Relaxed structures from a DFT study of As on Al's site at the I2 stacking fault on (0001) in AlN (P63mc)

They can include metastable forms and reference structures, such as a clean host or a free molecule. Learned potentials proposed many of the starting structures, and made any amorphous part.

A guest at one site (Al119AsN120), relaxed in r2SCAN:
240
Lattice="9.3213 -5.3817 0 0 10.7633 0 -1.5536 -0.8969 24.9637" pbc="T T T"
N 4.669 -2.696 1.857
N 7.775 -2.696 1.868
N 0.006 -0.003 1.867
N 3.114 -0.003 1.864
N 6.224 -0.002 1.861
N 1.556 2.687 1.864
N 4.669 2.689 1.861
N 7.772 2.691 1.864
N 0.006 5.376 1.861
N 3.113 5.374 1.861
N 6.222 5.378 1.868
N 1.559 8.068 1.864
Al 6.22 -3.591 2.461
Al 1.56 -0.901 2.457
Al 4.672 -0.903 2.45
Al 7.775 -0.901 2.46
Al 0.006 1.788 2.466
Al 3.114 1.795 2.452
Al 6.22 1.791 2.46
Al 1.559 4.481 2.46
Al 4.668 4.48 2.46
Al 7.776 4.482 2.466
Al 0.002 7.169 2.452
Al 3.118 7.169 2.45
N 4.681 -0.907 4.338
N 3.117 1.8 4.341
N 0 7.163 4.341
N 3.125 7.163 4.338
N 6.223 -3.593 4.356
N 1.568 -0.905 4.352
N 7.779 -0.905 4.354
N 0.01 1.783 4.366
N 6.224 1.789 4.355
N 1.562 4.479 4.355
N 4.673 4.479 4.354
N 7.782 4.481 4.366
Al 3.134 0.002 4.919
Al 6.225 -0.007 4.95
Al 3.119 5.375 4.95
Al 1.565 8.048 4.919
Al 4.667 -2.695 4.95
Al 7.774 -2.696 4.951
Al 0.021 -0.012 4.964
Al 1.566 2.686 4.95
Al 4.671 2.686 4.951
Al 7.778 2.683 4.95
Al 0.009 5.375 4.951
Al 6.222 5.379 4.951
N 4.667 -2.694 6.849
N 7.774 -2.699 6.849
N 3.16 0.018 6.786
N 6.235 -0.004 6.842
N 4.675 2.686 6.848
N 0.011 5.371 6.848
N 3.121 5.366 6.842
N 6.225 5.38 6.849
N 1.565 8.018 6.786
N 0.039 -0.023 6.879
N 1.561 2.681 6.852
N 7.78 2.689 6.852
Al 6.216 -3.589 7.446
Al 1.654 -0.955 7.384
Al 7.78 -0.9 7.445
Al 0.007 1.786 7.424
Al 3.121 1.779 7.431
Al 6.227 1.786 7.44
Al 1.566 4.478 7.44
Al 4.67 4.476 7.445
Al 7.778 4.483 7.424
Al 0.02 7.171 7.431
Al 4.675 -0.899 7.451
Al 3.116 7.164 7.451
N 1.998 -1.154 9.139
N 6.211 -3.586 9.346
N 4.773 -0.894 9.347
N 7.795 -0.881 9.345
N 3.109 1.772 9.336
N 6.232 1.8 9.342
N -0.052 1.86 9.348
N 1.557 4.466 9.342
N 4.66 4.453 9.345
N 7.684 4.497 9.348
N 3.161 7.077 9.347
N 0.02 7.185 9.336
Al 4.652 -2.686 9.926
Al 3.19 -0.04 9.911
Al 6.26 0.016 9.948
Al 1.571 2.687 9.944
Al 4.666 2.673 9.936
Al 7.78 2.677 9.944
Al 3.116 5.334 9.948
Al 0.018 5.386 9.936
Al 1.63 8.02 9.911
Al 7.718 -2.651 9.959
As 0.02 -0.011 9.978
Al 6.155 5.405 9.959
N 4.638 -2.678 11.849
N 3.086 0.01 11.841
N 1.537 2.692 11.849
N 4.648 2.694 11.849
N 7.759 2.704 11.849
N -0.009 5.39 11.849
N 1.535 8.086 11.841
N 7.735 -2.667 11.863
N 6.208 0.019 11.86
N 3.087 5.377 11.86
N 6.178 5.398 11.863
N -0.084 0.048 12.002
Al 7.688 -4.439 12.515
Al 3.085 -1.781 12.452
Al 6.183 -1.771 12.466
Al 1.55 0.915 12.483
Al 4.645 0.905 12.458
Al 7.761 0.907 12.465
Al -0.017 3.598 12.458
Al 3.095 3.589 12.465
Al 6.197 3.598 12.458
Al 1.539 6.288 12.458
Al 4.625 6.294 12.466
Al -0.018 8.963 12.483
N 7.728 -4.462 14.408
N 3.088 -1.783 14.366
N 6.191 -1.781 14.374
N 1.541 0.907 14.383
N 4.644 0.907 14.368
N 7.756 0.906 14.37
N -0.016 3.595 14.366
N 3.093 3.593 14.371
N 6.2 3.597 14.366
N 1.537 6.287 14.368
N 4.638 6.292 14.374
N -0.015 8.975 14.383
Al 6.18 -3.568 14.997
Al 1.539 -0.889 14.983
Al 4.64 -0.885 14.978
Al 7.751 -0.889 14.976
Al -0.019 1.804 14.983
Al 3.096 1.803 14.984
Al 6.2 1.802 14.974
Al 1.539 4.493 14.974
Al 4.645 4.495 14.976
Al 7.749 4.496 14.983
Al -0.014 7.18 14.984
Al 3.086 7.187 14.978
N 6.194 -3.576 16.885
N 1.541 -0.89 16.876
N 4.646 -0.888 16.873
N 7.755 -0.89 16.871
N -0.012 1.802 16.875
N 3.096 1.802 16.875
N 6.202 1.801 16.869
N 1.541 4.492 16.869
N 4.648 4.493 16.871
N 7.754 4.491 16.875
N -0.013 7.181 16.875
N 3.092 7.184 16.872
Al 7.753 -4.476 17.466
Al 3.094 -1.787 17.47
Al 6.2 -1.783 17.471
Al 1.542 0.905 17.468
Al 4.649 0.905 17.468
Al 7.755 0.903 17.467
Al -0.012 3.596 17.467
Al 3.095 3.596 17.467
Al 6.201 3.594 17.467
Al 1.541 6.285 17.468
Al 4.644 6.285 17.471
Al -0.013 8.976 17.468
N 7.759 -4.48 19.361
N 3.099 -1.789 19.363
N 6.206 -1.787 19.364
N 1.545 0.902 19.362
N 4.653 0.902 19.362
N 7.759 0.902 19.361
N -0.008 3.593 19.361
N 3.099 3.593 19.361
N 6.205 3.592 19.361
N 1.545 6.283 19.362
N 4.65 6.283 19.364
N -0.008 8.974 19.362
Al 6.206 -3.583 19.955
Al 1.545 -0.892 19.957
Al 4.653 -0.892 19.958
Al 7.76 -0.892 19.957
Al -0.008 1.798 19.955
Al 3.099 1.799 19.956
Al 6.207 1.799 19.957
Al 1.546 4.489 19.957
Al 4.653 4.489 19.957
Al 7.76 4.489 19.956
Al -0.008 7.18 19.956
Al 3.099 7.18 19.958
N 6.211 -3.586 21.849
N -0.004 1.796 21.849
N 3.103 1.796 21.85
N 4.657 4.486 21.85
N 7.764 4.487 21.85
N 1.55 -0.895 21.851
N 4.657 -0.895 21.851
N 7.764 -0.895 21.851
N 6.211 1.796 21.85
N 1.55 4.486 21.85
N -0.004 7.177 21.85
N 3.103 7.177 21.852
Al 7.764 -4.483 22.445
Al 3.104 -1.792 22.445
Al 6.211 -1.793 22.444
Al 1.55 0.899 22.445
Al 4.658 0.899 22.444
Al 7.764 0.899 22.446
Al -0.003 3.589 22.444
Al 3.105 3.59 22.445
Al 6.211 3.59 22.445
Al 1.55 6.28 22.445
Al 4.658 6.28 22.445
Al -0.004 8.971 22.445
N 7.768 -4.486 24.339
N 3.109 -1.794 24.338
N 6.216 -1.796 24.338
N 1.554 0.897 24.339
N 4.662 0.897 24.337
N 7.768 0.896 24.34
N 0.001 3.586 24.337
N 3.11 3.588 24.338
N 6.216 3.588 24.339
N 1.554 6.277 24.338
N 4.664 6.277 24.338
N 0.001 8.969 24.34
Al 6.216 -3.59 24.936
Al 1.555 -0.898 24.933
Al 4.664 -0.897 24.932
Al 0 1.793 24.934
Al 3.11 1.793 24.932
Al 6.215 1.794 24.934
Al -1.552 4.482 24.932
Al 1.555 4.482 24.932
Al 4.663 4.484 24.936
Al 0.002 7.174 24.933
Al 3.11 7.174 24.93
Al -1.552 9.866 24.935

A guest at one site (Al119AsN120), relaxed in r2SCAN:
240
Lattice="9.3213 -5.3817 0 0 10.7633 0 -1.5536 -0.8969 24.9637" pbc="T T T"
N 4.65 -2.694 1.857
N 7.763 -2.696 1.86
N -0.008 -0.004 1.863
N 3.097 -0.005 1.864
N 6.206 -0.009 1.857
N 1.545 2.685 1.864
N 4.65 2.685 1.853
N 7.76 2.685 1.86
N -0.008 5.375 1.857
N 3.095 5.379 1.857
N 6.205 5.378 1.86
N 1.547 8.071 1.86
Al 6.205 -3.588 2.448
Al 6.201 1.786 2.447
Al 4.647 4.477 2.447
Al -0.004 7.168 2.448
Al 1.544 -0.901 2.462
Al 4.651 -0.902 2.456
Al 7.76 -0.902 2.456
Al -0.008 1.787 2.462
Al 3.099 1.789 2.457
Al 1.544 4.479 2.456
Al 7.759 4.48 2.454
Al 3.099 7.171 2.456
N 6.202 -3.583 4.337
N 6.194 1.78 4.334
N 4.638 4.474 4.335
N 7.751 4.475 4.348
N -0.002 7.162 4.337
N 1.537 -0.902 4.363
N 4.646 -0.904 4.351
N 7.757 -0.904 4.352
N -0.012 1.782 4.362
N 3.097 1.788 4.352
N 1.54 4.475 4.351
N 3.095 7.169 4.352
Al 4.648 -2.697 4.947
Al 7.753 -2.697 4.946
Al 3.097 -0.004 4.948
Al 6.2 -0.008 4.946
Al 1.545 2.684 4.947
Al 4.652 2.686 4.947
Al 7.754 2.665 4.916
Al -0.011 5.374 4.947
Al 3.094 5.373 4.946
Al 6.185 5.383 4.916
Al 1.541 8.063 4.946
Al -0.023 -0.013 4.96
N 4.644 -2.697 6.844
N 7.758 -2.702 6.848
N 3.094 -0.003 6.846
N 6.198 -0.017 6.839
N 7.754 2.635 6.783
N 1.545 2.681 6.845
N 4.652 2.686 6.845
N -0.013 5.37 6.844
N 3.084 5.376 6.839
N 6.159 5.398 6.783
N 1.539 8.07 6.849
N -0.041 -0.023 6.875
Al 6.198 -3.604 7.427
Al 1.54 -0.9 7.421
Al 4.649 -0.907 7.441
Al 7.753 -0.905 7.437
Al -0.009 1.785 7.42
Al 3.103 1.791 7.442
Al 6.203 1.781 7.447
Al 7.666 4.426 7.38
Al 1.539 4.48 7.441
Al 4.644 4.482 7.447
Al -0.022 7.17 7.427
Al 3.092 7.167 7.437
N 7.322 4.226 9.135
N 6.21 -3.611 9.333
N 1.633 -0.885 9.345
N 4.659 -0.93 9.341
N 7.762 -0.917 9.339
N 6.158 1.694 9.343
N 3.108 1.795 9.342
N 0.051 1.86 9.344
N 1.525 4.5 9.341
N 4.547 4.487 9.343
N -0.022 7.183 9.333
N 3.087 7.181 9.339
Al 4.653 -2.71 9.932
Al 7.748 -2.696 9.94
Al 6.203 -0.049 9.945
Al 7.69 2.636 9.907
Al 4.667 2.694 9.923
Al 6.129 5.341 9.907
Al -0.02 5.385 9.932
Al 3.06 5.396 9.945
Al 1.539 8.058 9.94
As -0.023 -0.011 9.975
Al 3.163 0.022 9.955
Al 1.601 2.729 9.955
N 4.671 -2.689 11.845
N 7.782 -2.691 11.846
N 4.681 2.702 11.845
N 7.785 2.702 11.838
N 0.007 5.389 11.845
N 6.233 5.39 11.838
N 1.56 8.084 11.846
N 3.141 0.015 11.859
N 6.232 -0.006 11.857
N 1.584 2.713 11.859
N 3.111 5.4 11.857
N 0.082 0.046 11.999
Al 6.234 3.599 12.449
Al 7.769 -4.468 12.48
Al 3.122 -1.785 12.455
Al 6.224 -1.794 12.461
Al 1.631 0.941 12.511
Al 4.694 0.911 12.462
Al 7.78 0.905 12.454
Al 0.015 3.596 12.455
Al 3.137 3.609 12.462
Al 1.559 6.287 12.461
Al 4.674 6.285 12.454
Al 0.016 8.962 12.48
N 7.778 -4.476 14.38
N 3.119 -1.786 14.363
N 6.226 -1.79 14.367
N 1.591 0.918 14.405
N 4.682 0.908 14.37
N 7.782 0.904 14.364
N 0.013 3.594 14.363
N 3.128 3.6 14.37
N 6.231 3.597 14.363
N 1.563 6.286 14.367
N 4.675 6.287 14.364
N 0.013 8.973 14.38
Al 6.223 -3.58 14.98
Al 1.57 -0.887 14.979
Al 4.674 -0.888 14.972
Al 7.78 -0.89 14.971
Al 0.017 1.803 14.979
Al 3.139 1.812 14.994
Al 6.233 1.804 14.974
Al 1.568 4.491 14.972
Al 4.679 4.495 14.974
Al 7.78 4.491 14.98
Al 0.012 7.179 14.98
Al 3.119 7.183 14.971
N 6.223 -3.581 16.872
N 1.565 -0.892 16.872
N 4.671 -0.89 16.867
N 7.778 -0.891 16.866
N 0.01 1.801 16.872
N 3.125 1.804 16.882
N 6.227 1.801 16.869
N 1.565 4.49 16.867
N 4.673 4.492 16.869
N 7.778 4.49 16.872
N 0.01 7.18 16.872
N 3.117 7.181 16.866
Al 7.778 -4.479 17.464
Al 3.118 -1.789 17.463
Al 6.224 -1.787 17.463
Al 1.566 0.904 17.462
Al 4.675 0.902 17.467
Al 7.778 0.901 17.464
Al 0.01 3.594 17.464
Al 3.119 3.597 17.467
Al 6.225 3.594 17.466
Al 1.564 6.283 17.463
Al 4.67 6.285 17.464
Al 0.01 8.974 17.464
N 7.774 -4.481 19.358
N 3.114 -1.791 19.357
N 6.221 -1.79 19.357
N 1.56 0.901 19.357
N 4.669 0.9 19.36
N 7.774 0.9 19.358
N 0.006 3.592 19.357
N 3.114 3.593 19.36
N 6.22 3.591 19.359
N 1.56 6.282 19.357
N 4.666 6.282 19.358
N 0.006 8.973 19.358
Al 6.22 -3.585 19.952
Al 1.559 -0.894 19.951
Al 4.667 -0.895 19.953
Al 7.773 -0.894 19.953
Al 0.006 1.797 19.951
Al 3.113 1.797 19.952
Al 6.221 1.797 19.955
Al 1.559 4.488 19.953
Al 4.667 4.489 19.955
Al 7.774 4.488 19.953
Al 0.006 7.179 19.952
Al 3.113 7.179 19.953
N 6.216 -3.587 21.846
N 1.555 -0.896 21.845
N 4.662 -0.897 21.847
N 7.769 -0.896 21.847
N 0.001 1.794 21.845
N 3.108 1.795 21.846
N 6.216 1.795 21.848
N 1.554 4.486 21.847
N 4.663 4.486 21.848
N 7.769 4.485 21.847
N 0.001 7.176 21.846
N 3.109 7.176 21.847
Al 7.769 -4.484 22.441
Al 3.107 -1.793 22.441
Al 6.215 -1.794 22.441
Al 1.554 0.897 22.44
Al 4.662 0.897 22.441
Al 7.769 0.897 22.442
Al 0.001 3.587 22.441
Al 3.108 3.588 22.441
Al 6.216 3.588 22.442
Al 1.554 6.279 22.441
Al 4.662 6.28 22.442
Al 0.001 8.97 22.441
N 7.765 -4.487 24.335
N 3.102 -1.795 24.334
N 6.211 -1.797 24.334
N 1.548 0.894 24.334
N 4.657 0.894 24.334
N 7.765 0.895 24.336
N -0.004 3.584 24.334
N 3.103 3.586 24.334
N 6.211 3.586 24.336
N 1.55 6.277 24.334
N 4.658 6.277 24.336
N -0.004 8.968 24.335
Al 6.212 -3.59 24.93
Al 1.549 -0.899 24.932
Al 4.657 -0.901 24.928
Al 7.764 -0.901 24.928
Al -0.004 1.791 24.932
Al 3.102 1.791 24.926
Al 6.21 1.791 24.929
Al 1.548 4.483 24.928
Al 4.656 4.483 24.929
Al 7.765 4.483 24.932
Al -0.003 7.175 24.93
Al 3.102 7.174 24.928

A guest at one site (Al119AsN120), relaxed in r2SCAN:
240
Lattice="9.3213 -5.3817 0 0 10.7633 0 -1.5536 -0.8969 24.9637" pbc="T T T"
N 4.67 -2.687 1.855
N 7.775 -2.687 1.861
N 0.009 0.003 1.862
N 3.117 0.003 1.859
N 6.223 0.007 1.858
N 1.563 2.695 1.859
N 4.672 2.696 1.86
N 7.775 2.696 1.86
N 0.009 5.385 1.855
N 3.119 5.383 1.858
N 6.224 5.383 1.86
N 1.562 8.074 1.861
Al 4.673 -0.894 2.45
Al 7.776 -0.889 2.448
Al 3.119 1.799 2.448
Al 1.564 4.492 2.45
Al 3.12 7.177 2.448
Al 6.22 -3.587 2.451
Al 1.564 -0.894 2.451
Al 0.009 1.799 2.451
Al 6.225 1.8 2.458
Al 4.672 4.488 2.458
Al 7.777 4.488 2.456
Al 0.005 7.178 2.451
N 6.22 -3.588 4.344
N 1.571 -0.895 4.346
N 4.681 -0.893 4.343
N 7.779 -0.883 4.34
N 0.013 1.805 4.346
N 3.126 1.803 4.339
N 1.569 4.498 4.343
N 0.004 7.178 4.344
N 3.126 7.176 4.34
N 6.231 1.805 4.356
N 4.68 4.491 4.356
N 7.785 4.493 4.354
Al 4.672 -2.685 4.943
Al 7.768 -2.677 4.92
Al 0.021 0.01 4.934
Al 3.131 0.009 4.926
Al 6.229 0.01 4.946
Al 1.575 2.704 4.927
Al 4.676 2.698 4.948
Al 0.012 5.386 4.943
Al 3.125 5.387 4.946
Al 1.567 8.063 4.92
Al 7.784 2.701 4.953
Al 6.233 5.388 4.953
N 4.67 -2.681 6.842
N 7.752 -2.666 6.799
N 0.043 0.023 6.833
N 3.139 0.013 6.813
N 6.231 0.021 6.843
N 1.582 2.709 6.813
N 4.68 2.7 6.846
N 0.014 5.383 6.842
N 3.135 5.383 6.843
N 1.569 8.043 6.799
N 7.794 2.717 6.861
N 6.252 5.388 6.861
Al 6.226 -3.572 7.435
Al 1.602 -0.925 7.364
Al 4.679 -0.885 7.437
Al 7.777 -0.886 7.438
Al 0.001 1.847 7.365
Al 3.119 1.799 7.422
Al 6.235 1.813 7.444
Al 1.575 4.491 7.437
Al 4.689 4.491 7.444
Al 7.828 4.518 7.438
Al 0.022 7.176 7.434
Al 3.123 7.175 7.438
N 1.716 -1.064 9.209
N -0.062 2.014 9.21
N 6.216 -3.572 9.335
N 4.69 -0.882 9.337
N 7.755 -0.849 9.338
N 3.104 1.79 9.325
N 6.241 1.836 9.344
N 1.582 4.5 9.337
N 4.712 4.484 9.344
N 3.144 7.138 9.338
N 0.017 7.167 9.335
N 7.892 4.555 9.387
Al 4.661 -2.682 9.933
Al 7.728 -2.63 9.933
Al 3.121 -0.012 9.923
Al 6.218 0.034 9.94
Al 1.552 2.706 9.923
Al 4.666 2.692 9.936
Al 0.009 5.375 9.933
Al 3.14 5.366 9.94
Al 1.588 8.005 9.933
As 0.207 0.118 10.029
Al 7.815 2.694 9.961
Al 6.242 5.418 9.961
N 4.64 -2.697 11.846
N 3.075 -0.016 11.841
N 1.525 2.669 11.841
N 4.643 2.679 11.844
N -0.014 5.365 11.846
N 1.532 8.055 11.85
N 7.743 -2.703 11.85
N 6.193 -0.005 11.85
N 7.752 2.667 11.858
N 3.093 5.363 11.85
N 6.187 5.378 11.858
N -0.102 -0.06 12.125
Al 7.702 -4.483 12.531
Al 3.084 -1.806 12.458
Al 6.189 -1.798 12.461
Al 1.519 0.876 12.479
Al 4.634 0.886 12.456
Al 7.751 0.874 12.462
Al -0.021 3.571 12.458
Al 3.086 3.568 12.456
Al 6.198 3.577 12.459
Al 1.539 6.257 12.46
Al 4.634 6.273 12.462
Al -0.03 8.909 12.53
N 7.724 -4.475 14.428
N 3.087 -1.804 14.367
N 6.19 -1.801 14.369
N 1.543 0.889 14.392
N 4.643 0.889 14.364
N 7.753 0.878 14.37
N -0.017 3.573 14.367
N 3.093 3.574 14.364
N 6.201 3.579 14.366
N 1.537 6.259 14.369
N 4.638 6.273 14.37
N -0.012 8.925 14.428
Al 6.178 -3.586 15.001
Al 1.536 -0.91 14.989
Al 4.64 -0.903 14.975
Al 7.749 -0.914 14.977
Al -0.018 1.783 14.989
Al 3.094 1.785 14.982
Al 6.201 1.783 14.973
Al 1.539 4.467 14.975
Al 4.645 4.476 14.973
Al 7.755 4.476 14.985
Al -0.015 7.141 15.001
Al 3.084 7.166 14.977
N 6.19 -3.59 16.89
N 1.543 -0.906 16.882
N 4.646 -0.903 16.871
N 7.753 -0.909 16.873
N -0.011 1.787 16.882
N 3.098 1.787 16.876
N 6.203 1.784 16.869
N 1.542 4.473 16.871
N 4.648 4.477 16.869
N 7.754 4.475 16.88
N -0.013 7.154 16.889
N 3.091 7.167 16.873
Al 7.752 -4.492 17.465
Al 3.095 -1.802 17.469
Al 6.199 -1.798 17.472
Al 1.543 0.889 17.468
Al 4.65 0.89 17.467
Al 7.753 0.884 17.471
Al -0.012 3.579 17.469
Al 3.097 3.579 17.467
Al 6.202 3.579 17.466
Al 1.543 6.265 17.472
Al 4.643 6.27 17.471
Al -0.012 8.957 17.465
N 7.759 -4.49 19.362
N 3.101 -1.801 19.364
N 6.206 -1.798 19.365
N 1.547 0.891 19.363
N 4.654 0.891 19.361
N 7.758 0.89 19.365
N -0.008 3.583 19.364
N 3.1 3.582 19.361
N 6.205 3.581 19.361
N 1.548 6.271 19.365
N 4.651 6.271 19.365
N -0.007 8.962 19.362
Al 6.207 -3.593 19.954
Al 1.546 -0.903 19.954
Al 4.653 -0.902 19.957
Al 7.761 -0.903 19.958
Al -0.007 1.788 19.954
Al 3.1 1.788 19.954
Al 6.206 1.788 19.956
Al 1.547 4.478 19.957
Al 4.653 4.478 19.956
Al 7.761 4.479 19.952
Al -0.007 7.169 19.954
Al 3.1 7.17 19.958
N 6.212 -3.591 21.849
N 1.551 -0.9 21.849
N -0.002 1.791 21.849
N 3.105 1.791 21.849
N 6.212 1.791 21.85
N 4.659 4.481 21.85
N 7.766 4.482 21.848
N -0.002 7.172 21.849
N 4.658 -0.899 21.85
N 7.766 -0.9 21.852
N 1.552 4.481 21.85
N 3.105 7.173 21.852
Al 7.766 -4.487 22.441
Al 3.105 -1.796 22.442
Al 6.212 -1.797 22.442
Al 1.552 0.894 22.441
Al 4.659 0.895 22.442
Al 7.766 0.895 22.442
Al -0.001 3.585 22.442
Al 3.106 3.585 22.442
Al 6.213 3.586 22.442
Al 1.551 6.276 22.442
Al 4.66 6.276 22.442
Al -0.002 8.967 22.441
N 7.771 -4.484 24.337
N 3.111 -1.793 24.336
N 6.217 -1.794 24.336
N 1.558 0.898 24.337
N 4.664 0.898 24.336
N 7.771 0.898 24.336
N 0.004 3.588 24.336
N 3.112 3.588 24.336
N 6.218 3.588 24.336
N 1.556 6.278 24.336
N 4.664 6.278 24.336
N 0.003 8.97 24.337
Al 3.111 -3.587 24.926
Al 6.218 -3.587 24.929
Al -1.55 -0.896 24.93
Al 1.558 -0.896 24.928
Al 4.664 -0.895 24.928
Al 0.004 1.795 24.928
Al 3.112 1.795 24.93
Al 6.218 1.795 24.929
Al -1.549 4.485 24.926
Al 1.559 4.484 24.928
Al 4.665 4.484 24.929
Al 0.004 7.176 24.929

A guest at one site (Al119AsN120), relaxed in r2SCAN:
240
Lattice="9.3213 -5.3817 0 0 10.7633 0 -1.5536 -0.8969 24.9637" pbc="T T T"
N 4.661 -2.702 1.853
N 7.77 -2.701 1.858
N 0 -0.01 1.86
N 3.109 -0.009 1.859
N 6.218 -0.012 1.856
N 1.551 2.68 1.858
N 4.661 2.68 1.853
N 7.767 2.68 1.858
N 0 5.368 1.858
N 3.104 5.369 1.856
N 6.213 5.373 1.859
N 1.555 8.061 1.858
Al 6.215 -3.594 2.448
Al 1.555 -0.909 2.449
Al 4.664 -0.909 2.446
Al 3.106 1.787 2.449
Al 6.212 1.78 2.448
Al 4.657 4.472 2.446
Al 7.766 4.473 2.448
Al 0 7.161 2.445
Al 3.11 7.162 2.448
Al 7.769 -0.91 2.456
Al 0 1.783 2.454
Al 1.552 4.472 2.456
N 6.216 -3.594 4.342
N 1.559 -0.915 4.344
N 4.668 -0.915 4.337
N 3.106 1.788 4.342
N 6.209 1.773 4.341
N 4.653 4.467 4.338
N 7.763 4.467 4.344
N 0 7.153 4.337
N 3.112 7.155 4.341
N 7.77 -0.918 4.354
N 0 1.774 4.352
N 1.551 4.463 4.354
Al 4.66 -2.705 4.941
Al 0 -0.024 4.932
Al 3.121 -0.008 4.918
Al 6.217 -0.019 4.944
Al 4.662 2.677 4.941
Al 7.766 2.665 4.924
Al 0 5.363 4.946
Al 3.104 5.362 4.944
Al 6.2 5.373 4.918
Al 1.556 8.046 4.924
Al 7.77 -2.712 4.951
Al 1.551 2.67 4.951
N 4.656 -2.705 6.84
N 0 -0.05 6.831
N 3.138 0 6.797
N 6.226 -0.026 6.841
N 4.666 2.677 6.84
N 7.765 2.656 6.811
N 0 5.359 6.844
N 3.096 5.356 6.841
N 6.183 5.382 6.797
N 1.557 8.038 6.811
N 7.779 -2.728 6.859
N 1.542 2.654 6.859
Al 6.205 -3.608 7.432
Al 1.601 -0.925 7.362
Al 4.667 -0.912 7.436
Al 7.775 -0.926 7.442
Al 0 1.724 7.437
Al 3.116 1.774 7.433
Al 6.218 1.771 7.435
Al 1.546 4.456 7.442
Al 4.654 4.47 7.436
Al 7.721 4.456 7.362
Al 0 7.161 7.42
Al 3.104 7.153 7.435
N 1.776 -0.955 9.207
N 7.545 4.427 9.207
N 6.2 -3.599 9.333
N 4.71 -0.911 9.336
N 7.793 -0.943 9.342
N 3.122 1.783 9.333
N 6.214 1.761 9.335
N 1.529 4.439 9.342
N 4.611 4.47 9.336
N 3.107 7.142 9.335
N 0 7.179 9.323
N 0 1.649 9.385
Al 4.652 -2.697 9.931
Al 3.181 0.003 9.931
Al 6.243 -0.022 9.938
Al 4.669 2.685 9.931
Al 7.752 2.684 9.921
Al 0 5.375 9.933
Al 3.078 5.36 9.938
Al 6.14 5.385 9.931
Al 1.569 8.065 9.921
Al 7.749 -2.734 9.959
As 0 -0.241 10.027
Al 1.572 2.647 9.959
N 4.654 -2.671 11.844
N 3.111 0.027 11.848
N 6.222 0.02 11.848
N 4.667 2.711 11.844
N 7.771 2.725 11.839
N 0 5.402 11.842
N 3.099 5.402 11.848
N 6.211 5.408 11.848
N 1.55 8.107 11.839
N 7.756 -2.666 11.856
N 1.565 2.716 11.856
N 0 0.118 12.123
Al 7.732 -4.429 12.528
Al 3.104 -1.769 12.456
Al 6.204 -1.769 12.46
Al 4.671 0.92 12.458
Al 7.773 0.925 12.454
Al 1.59 0.952 12.528
Al 0 3.606 12.457
Al 3.117 3.613 12.46
Al 6.217 3.613 12.456
Al 1.549 6.306 12.454
Al 4.651 6.302 12.458
Al 0 9.009 12.476
N 7.737 -4.453 14.426
N 3.104 -1.773 14.365
N 6.207 -1.772 14.368
N 1.585 0.929 14.426
N 4.668 0.92 14.367
N 7.771 0.915 14.362
N 0 3.603 14.364
N 3.115 3.61 14.368
N 6.217 3.609 14.365
N 1.55 6.297 14.362
N 4.653 6.302 14.367
N 0 8.981 14.39
Al 6.193 -3.559 14.999
Al 1.555 -0.877 14.986
Al 4.657 -0.873 14.975
Al 7.766 -0.88 14.97
Al 0 1.809 14.983
Al 3.128 1.823 14.999
Al 6.221 1.814 14.973
Al 1.555 4.501 14.971
Al 4.665 4.508 14.975
Al 7.767 4.505 14.986
Al 0 7.191 14.98
Al 3.1 7.196 14.973
N 6.203 -3.567 16.887
N 1.554 -0.884 16.88
N 4.659 -0.879 16.871
N 7.767 -0.883 16.867
N 0 1.81 16.878
N 3.118 1.815 16.887
N 6.217 1.809 16.869
N 1.555 4.498 16.867
N 4.663 4.502 16.871
N 7.767 4.497 16.88
N 0 7.186 16.874
N 3.104 7.19 16.869
Al 7.764 -4.469 17.463
Al 3.107 -1.78 17.467
Al 6.212 -1.775 17.469
Al 1.557 0.913 17.463
Al 4.666 0.912 17.47
Al 7.768 0.909 17.465
Al 0 3.602 17.464
Al 3.109 3.607 17.469
Al 6.214 3.601 17.467
Al 1.553 6.291 17.465
Al 4.655 6.294 17.47
Al 0 8.981 17.466
N 7.767 -4.476 19.359
N 3.109 -1.786 19.361
N 6.214 -1.783 19.362
N 1.555 0.906 19.359
N 4.663 0.905 19.364
N 7.768 0.905 19.359
N 0 3.598 19.359
N 3.107 3.599 19.363
N 6.213 3.595 19.361
N 1.554 6.287 19.36
N 4.658 6.287 19.363
N 0 8.977 19.361
Al 0 1.802 19.95
Al 6.214 -3.579 19.951
Al 1.554 -0.889 19.951
Al 4.661 -0.889 19.956
Al 7.768 -0.888 19.954
Al 3.108 1.802 19.952
Al 6.216 1.802 19.955
Al 1.553 4.493 19.954
Al 4.661 4.493 19.956
Al 7.768 4.493 19.952
Al 0 7.183 19.953
Al 3.106 7.183 19.955
N 6.214 -3.585 21.846
N 1.553 -0.895 21.847
N 4.66 -0.895 21.849
N 7.768 -0.894 21.848
N 0 1.796 21.845
N 3.107 1.796 21.847
N 6.215 1.796 21.849
N 1.553 4.487 21.848
N 4.661 4.487 21.849
N 7.768 4.487 21.847
N 0 7.177 21.848
N 3.107 7.178 21.849
Al 7.768 -4.483 22.438
Al 3.106 -1.792 22.44
Al 6.215 -1.793 22.439
Al 1.553 0.899 22.438
Al 4.661 0.899 22.44
Al 7.768 0.898 22.442
Al 0 3.589 22.439
Al 3.107 3.589 22.44
Al 6.215 3.59 22.441
Al 1.553 6.28 22.44
Al 4.661 6.281 22.44
Al 0 8.971 22.439
N 7.768 -4.489 24.333
N 3.107 -1.797 24.334
N 6.215 -1.799 24.333
N 1.553 0.893 24.333
N 4.661 0.892 24.334
N 7.768 0.892 24.336
N -0.001 3.583 24.333
N 3.107 3.584 24.334
N 6.214 3.584 24.336
N 1.553 6.274 24.334
N 4.662 6.275 24.334
N 0 8.965 24.335
Al 6.215 -3.592 24.927
Al 1.554 -0.901 24.927
Al 4.662 -0.903 24.926
Al 7.768 -0.904 24.928
Al -0.001 1.789 24.927
Al 3.107 1.789 24.924
Al 6.214 1.789 24.927
Al 1.552 4.479 24.926
Al 4.66 4.481 24.927
Al 7.768 4.48 24.928
Al 0 7.171 24.927
Al 3.107 7.171 24.925
